Relaxed structures: I41md NbP(001) on Pnna GeAsSe(001)

10 cells of NbP(001) on 2 of GeAsSe(001), with [3-10] along [100]; the film is strained by −3.4% and −3.4% in the plane and +3.2% along its normal. The learned potential PET-MAD placed the film on the substrate, for up to three pairs of terminations. DFT then relaxed up to 6 Å on each side of the interface, with the rest of the substrate held and the rest of the film rigid, and the same atoms of each slab alone.

The interface (32 As, 32 Ge, 50 Nb, 50 P and 32 Se atoms), relaxed in r2SCAN+rVV10:
196
Lattice="10.1823 0 0 0 10.1889 0 0 0 50.4" pbc="T T F"
Se 4.739 1.583 7.138
Se 9.83 1.583 7.138
Se 2.9 8.609 7.136
Se 7.992 8.609 7.136
As 2.148 4.232 7.414
As 7.239 4.232 7.414
As 0.402 5.965 7.413
As 5.493 5.965 7.413
Ge 3.823 0 8.621
Ge 8.914 0 8.621
Ge 1.03 2.556 8.812
Ge 6.122 2.556 8.812
Ge 1.521 7.64 8.814
Ge 6.612 7.64 8.814
Ge 3.821 5.096 9.017
Ge 8.912 5.096 9.017
As 2.145 0.879 10.213
As 7.237 0.879 10.213
As 0.406 9.315 10.218
As 5.497 9.315 10.218
Se 4.718 3.491 10.492
Se 9.809 3.491 10.492
Se 2.925 6.698 10.492
Se 8.016 6.698 10.492
Se 2.181 3.502 13.115
Se 7.272 3.502 13.115
Se 0.365 6.687 13.115
Se 5.456 6.687 13.115
As 4.691 0.873 13.35
As 9.783 0.873 13.35
As 2.945 9.316 13.35
As 8.037 9.316 13.35
Ge 1.273 5.094 14.601
Ge 6.364 5.094 14.601
Ge 3.595 2.547 14.777
Ge 8.687 2.547 14.777
Ge 4.041 7.642 14.777
Ge 9.133 7.642 14.777
Ge 1.273 0 14.952
Ge 6.364 0 14.952
As 4.691 4.222 16.203
As 9.783 4.222 16.203
As 2.945 5.967 16.203
As 8.037 5.967 16.203
Se 2.181 1.592 16.438
Se 7.272 1.592 16.438
Se 0.365 8.597 16.438
Se 5.456 8.597 16.438
Se 4.726 1.592 19.037
Se 9.818 1.592 19.037
Se 2.91 8.597 19.037
Se 8.002 8.597 19.037
As 2.146 4.222 19.272
As 7.237 4.222 19.272
As 0.4 5.967 19.272
As 5.491 5.967 19.272
Ge 3.818 0 20.523
Ge 8.909 0 20.523
Ge 1.05 2.547 20.698
Ge 6.141 2.547 20.698
Ge 1.496 7.642 20.698
Ge 6.587 7.642 20.698
Ge 3.818 5.094 20.874
Ge 8.909 5.094 20.874
As 2.146 0.873 22.125
As 7.237 0.873 22.125
As 0.4 9.316 22.125
As 5.491 9.316 22.125
Se 4.726 3.502 22.36
Se 9.818 3.502 22.36
Se 2.91 6.687 22.36
Se 8.002 6.687 22.36
As 0.049 0.664 25.015
As 8.103 9.585 24.996
As 4.241 1.092 25.082
Se 7.319 2.927 25.197
Se 5.507 6.019 25.349
Se 9.616 6.467 25.339
As 3.453 8.992 25.393
Se 2.44 4.587 25.758
Ge 6.434 0.86 26.351
Ge 9.347 2.451 26.401
Ge 0.234 4.668 26.661
Ge 8.575 8.05 26.82
Ge 1.755 10.146 26.762
Ge 3.559 2.806 26.941
Ge 6.993 4.832 26.904
Ge 4.681 7.48 27.025
Se 0.237 8.765 28.335
As 5.315 3.701 28.414
As 6.834 7.53 28.462
Se 8.394 1.588 28.618
Se 1.818 2.337 28.574
As 3.14 6.522 28.822
Se 4.709 0.09 28.905
As 9.88 5.151 29.003
Nb 9.851 0.15 30.482
Nb 5.814 2.087 30.481
Nb 4.752 5.241 30.536
Nb 0.772 7.185 30.463
Nb 6.721 9.298 30.52
Nb 2.831 1.108 30.634
Nb 8.895 3.218 30.598
Nb 1.715 4.226 30.55
Nb 7.885 6.206 30.556
Nb 3.802 8.308 30.655
P 6.83 4.184 31.509
P 8.881 8.277 31.49
P 1.722 9.302 31.532
P 7.832 1.105 31.556
P 0.72 2.15 31.569
P 3.822 3.177 31.558
P 2.751 6.231 31.62
P 5.822 7.252 31.582
P 4.831 0.142 31.716
P 9.925 5.246 31.668
Nb 1.237 0.628 33.477
Nb 4.298 1.667 33.54
Nb 7.349 2.668 33.48
Nb 0.224 3.675 33.52
Nb 3.279 4.696 33.501
Nb 6.334 5.717 33.476
Nb 9.384 6.766 33.502
Nb 2.253 7.771 33.503
Nb 5.316 8.766 33.546
Nb 8.366 9.783 33.466
P 6.343 0.629 34.539
P 9.375 1.631 34.521
P 2.25 2.667 34.533
P 5.326 3.696 34.531
P 8.37 4.709 34.525
P 1.236 5.729 34.536
P 4.289 6.724 34.533
P 7.351 7.752 34.528
P 0.221 8.793 34.525
P 3.273 9.805 34.537
Nb 4.804 0.118 36.464
Nb 7.859 1.137 36.464
Nb 0.731 2.156 36.464
Nb 3.786 3.175 36.464
Nb 6.84 4.193 36.464
Nb 9.895 5.212 36.464
Nb 2.768 6.231 36.464
Nb 5.822 7.25 36.464
Nb 8.877 8.269 36.464
Nb 1.749 9.288 36.464
P 9.896 0.118 37.471
P 2.768 1.137 37.471
P 5.823 2.156 37.471
P 8.878 3.175 37.471
P 1.75 4.194 37.471
P 4.805 5.213 37.471
P 7.859 6.232 37.471
P 0.732 7.251 37.471
P 3.787 8.27 37.471
P 6.841 9.288 37.471
Nb 6.335 0.629 39.385
Nb 9.39 1.648 39.385
Nb 2.262 2.667 39.385
Nb 5.317 3.686 39.385
Nb 8.372 4.705 39.385
Nb 1.244 5.724 39.385
Nb 4.299 6.743 39.385
Nb 7.354 7.762 39.385
Nb 0.226 8.78 39.385
Nb 3.281 9.799 39.385
P 1.244 0.629 40.408
P 4.299 1.648 40.408
P 7.354 2.667 40.408
P 0.226 3.686 40.408
P 3.281 4.705 40.408
P 6.336 5.723 40.408
P 9.39 6.742 40.408
P 2.263 7.761 40.408
P 5.317 8.78 40.408
P 8.372 9.799 40.408
Nb 9.902 0.119 42.359
Nb 2.774 1.138 42.359
Nb 5.829 2.157 42.359
Nb 8.884 3.175 42.359
Nb 1.756 4.194 42.359
Nb 4.811 5.213 42.359
Nb 7.866 6.232 42.359
Nb 0.738 7.251 42.359
Nb 3.793 8.27 42.359
Nb 6.847 9.289 42.359
P 4.81 0.117 43.334
P 7.865 1.136 43.334
P 0.737 2.155 43.334
P 3.792 3.174 43.334
P 6.847 4.193 43.334
P 9.901 5.212 43.334
P 2.774 6.231 43.334
P 5.829 7.25 43.334
P 8.883 8.268 43.334
P 1.756 9.287 43.334

The strained slab of I41md NbP(001) alone (50 Nb and 50 P atoms), relaxed in r2SCAN+rVV10:
100
Lattice="10.1823 0 0 0 10.1889 0 0 0 25.6" pbc="T T F"
Nb 9.9 0.109 6.412
Nb 2.773 1.128 6.412
Nb 5.827 2.146 6.412
Nb 8.882 3.165 6.412
Nb 1.754 4.184 6.412
Nb 4.809 5.203 6.412
Nb 7.864 6.222 6.412
Nb 0.736 7.24 6.412
Nb 3.791 8.26 6.412
Nb 6.846 9.278 6.412
P 4.809 0.109 7.345
P 7.864 1.128 7.345
P 0.736 2.146 7.345
P 3.791 3.165 7.345
P 6.846 4.184 7.345
P 9.9 5.203 7.345
P 2.773 6.222 7.345
P 5.827 7.241 7.345
P 8.882 8.26 7.345
P 1.754 9.278 7.345
Nb 1.246 0.618 9.273
Nb 4.301 1.637 9.274
Nb 7.355 2.656 9.273
Nb 0.228 3.675 9.274
Nb 3.282 4.694 9.274
Nb 6.337 5.713 9.273
Nb 9.392 6.732 9.274
Nb 2.264 7.751 9.273
Nb 5.319 8.769 9.274
Nb 8.373 9.788 9.274
P 6.337 0.618 10.299
P 9.392 1.637 10.299
P 2.264 2.656 10.299
P 5.319 3.675 10.299
P 8.373 4.694 10.299
P 1.246 5.713 10.299
P 4.3 6.732 10.299
P 7.355 7.75 10.299
P 0.228 8.769 10.299
P 3.282 9.788 10.299
Nb 4.81 0.109 12.222
Nb 7.864 1.128 12.222
Nb 0.737 2.147 12.222
Nb 3.791 3.166 12.222
Nb 6.846 4.185 12.222
Nb 9.901 5.204 12.222
Nb 2.773 6.222 12.222
Nb 5.828 7.241 12.222
Nb 8.883 8.26 12.222
Nb 1.755 9.279 12.222
P 9.902 0.11 13.229
P 2.774 1.129 13.229
P 5.829 2.147 13.229
P 8.883 3.166 13.229
P 1.756 4.185 13.229
P 4.81 5.204 13.229
P 7.865 6.223 13.229
P 0.737 7.242 13.229
P 3.792 8.261 13.229
P 6.847 9.28 13.229
Nb 6.341 0.621 15.143
Nb 9.396 1.639 15.143
Nb 2.268 2.658 15.143
Nb 5.323 3.677 15.143
Nb 8.377 4.696 15.143
Nb 1.25 5.715 15.143
Nb 4.304 6.734 15.143
Nb 7.359 7.753 15.143
Nb 0.232 8.772 15.143
Nb 3.286 9.791 15.143
P 1.25 0.62 16.166
P 4.305 1.639 16.166
P 7.359 2.658 16.166
P 0.232 3.677 16.166
P 3.287 4.696 16.166
P 6.341 5.715 16.166
P 9.396 6.734 16.166
P 2.268 7.752 16.166
P 5.323 8.771 16.166
P 8.378 9.79 16.166
Nb 9.908 0.11 18.117
Nb 2.78 1.129 18.117
Nb 5.835 2.148 18.117
Nb 8.889 3.167 18.117
Nb 1.762 4.185 18.117
Nb 4.816 5.204 18.117
Nb 7.871 6.223 18.117
Nb 0.744 7.242 18.117
Nb 3.798 8.261 18.117
Nb 6.853 9.28 18.117
P 4.816 0.109 19.092
P 7.871 1.127 19.092
P 0.743 2.146 19.092
P 3.798 3.165 19.092
P 6.852 4.184 19.092
P 9.907 5.203 19.092
P 2.779 6.222 19.092
P 5.834 7.241 19.092
P 8.889 8.26 19.092
P 1.761 9.278 19.092
